Relaxed surfaces of SnVO4 (Cmmm)

Miller indices refer to the conventional cell with roughly a = 6.5 Å, b = 6.5 Å, c = 3.1 Å. A slab's termination, or an adsorbate's site, needn't be the most stable one. Unless it was free, the lattice is the bulk crystal's, which may come from another functional.

A (010) slab (12 O, 3 Sn and 3 V atoms, net moment 3 μB), relaxed in RPBE:
18
Lattice="3.148 0 0 0 6.6564 0 0 0 23.9303" pbc="T T F"
O 1.574 0 7.267
Sn 0 0 8.476
O 0 2.175 8.496
O 0 4.482 8.496
V 1.574 3.328 8.782
O 1.574 0 10.064
O 1.574 3.328 10.581
V 1.574 0 11.965
O 0 1.272 11.965
Sn 0 3.328 11.965
O 0 5.385 11.965
O 1.574 3.328 13.35
O 1.574 0 13.866
V 1.574 3.328 15.149
O 0 2.175 15.435
O 0 4.482 15.435
Sn 0 0 15.454
O 1.574 0 16.663

A (010) slab with H added as an adsorbate (1 H, 24 O, 6 Sn and 6 V atoms, net moment 7 μB), relaxed in RPBE with the first 22 atoms held:
37
Lattice="6.296 0 0 0 6.6564 0 0 0 23.9303" pbc="T T F"
O 1.574 0 6.017
O 4.722 0 6.017
Sn 0 0 7.226
Sn 3.148 0 7.226
O 0 2.175 7.246
O 3.148 2.175 7.246
O 0 4.482 7.246
O 3.148 4.482 7.246
V 1.574 3.328 7.532
V 4.722 3.328 7.532
O 1.574 0 8.814
O 4.722 0 8.814
O 1.574 3.328 9.331
O 4.722 3.328 9.331
V 1.574 0 10.715
V 4.722 0 10.715
O 0 1.272 10.715
O 3.148 1.272 10.715
Sn 0 3.328 10.715
Sn 3.148 3.328 10.715
O 0 5.385 10.715
O 3.148 5.385 10.715
O 1.575 3.324 12.093
O 4.722 3.32 12.11
O 4.722 0.014 12.646
O 1.573 0.003 12.774
V 1.573 3.345 13.9
V 4.722 3.343 13.959
Sn 3.184 0.009 14.136
Sn 6.258 0.009 14.136
O 3.077 2.14 14.226
O 0.055 4.537 14.169
O 3.128 4.508 14.244
O 0.035 2.174 14.295
O 4.722 0.011 15.424
O 1.572 6.581 15.57
H 1.571 0.684 16.177

A (010) slab with OH added as an adsorbate (1 H, 25 O, 6 Sn and 6 V atoms, net moment 5 μB), relaxed in RPBE with the first 22 atoms held:
38
Lattice="6.296 0 0 0 6.6564 0 0 0 23.9303" pbc="T T F"
O 1.574 0 6.017
O 4.722 0 6.017
Sn 0 0 7.226
Sn 3.148 0 7.226
O 0 2.175 7.246
O 3.148 2.175 7.246
O 0 4.482 7.246
O 3.148 4.482 7.246
V 1.574 3.328 7.532
V 4.722 3.328 7.532
O 1.574 0 8.814
O 4.722 0 8.814
O 1.574 3.328 9.331
O 4.722 3.328 9.331
V 1.574 0 10.715
V 4.722 0 10.715
O 0 1.272 10.715
O 3.148 1.272 10.715
Sn 0 3.328 10.715
Sn 3.148 3.328 10.715
O 0 5.385 10.715
O 3.148 5.385 10.715
O 4.722 3.44 12.044
O 1.574 3.312 12.124
O 4.722 6.596 12.612
O 1.574 6.64 12.669
V 4.721 3.23 13.809
O 3.395 2.145 13.957
O 6.049 2.147 13.96
V 1.573 3.46 14.14
Sn 3.167 6.614 14.143
Sn 6.277 6.616 14.142
O 3.171 4.528 14.192
O 6.274 4.529 14.191
O 4.722 0.055 15.393
O 1.574 0.263 15.374
O 1.575 2.779 15.726
H 1.576 1.724 15.778

A (010) slab (24 O, 6 Sn and 6 V atoms, net moment 6 μB), relaxed in RPBE with the first 22 atoms held:
36
Lattice="6.296 0 0 0 6.6564 0 0 0 23.9303" pbc="T T F"
O 1.574 0 6.017
O 4.722 0 6.017
Sn 0 0 7.226
Sn 3.148 0 7.226
O 0 2.175 7.246
O 3.148 2.175 7.246
O 0 4.482 7.246
O 3.148 4.482 7.246
V 1.574 3.328 7.532
V 4.722 3.328 7.532
O 1.574 0 8.814
O 4.722 0 8.814
O 1.574 3.328 9.331
O 4.722 3.328 9.331
V 1.574 0 10.715
V 4.722 0 10.715
O 0 1.272 10.715
O 3.148 1.272 10.715
Sn 0 3.328 10.715
Sn 3.148 3.328 10.715
O 0 5.385 10.715
O 3.148 5.385 10.715
O 1.574 3.325 12.1
O 4.722 3.331 12.1
O 1.573 0.003 12.616
O 4.721 6.653 12.616
V 1.579 3.341 13.899
V 4.727 3.313 13.899
O 3.163 2.175 14.185
O 6.276 2.172 14.187
O 0.014 4.479 14.189
O 3.128 4.481 14.189
Sn 3.146 6.655 14.205
Sn 6.294 6.654 14.204
O 1.572 0.022 15.414
O 4.72 6.631 15.414
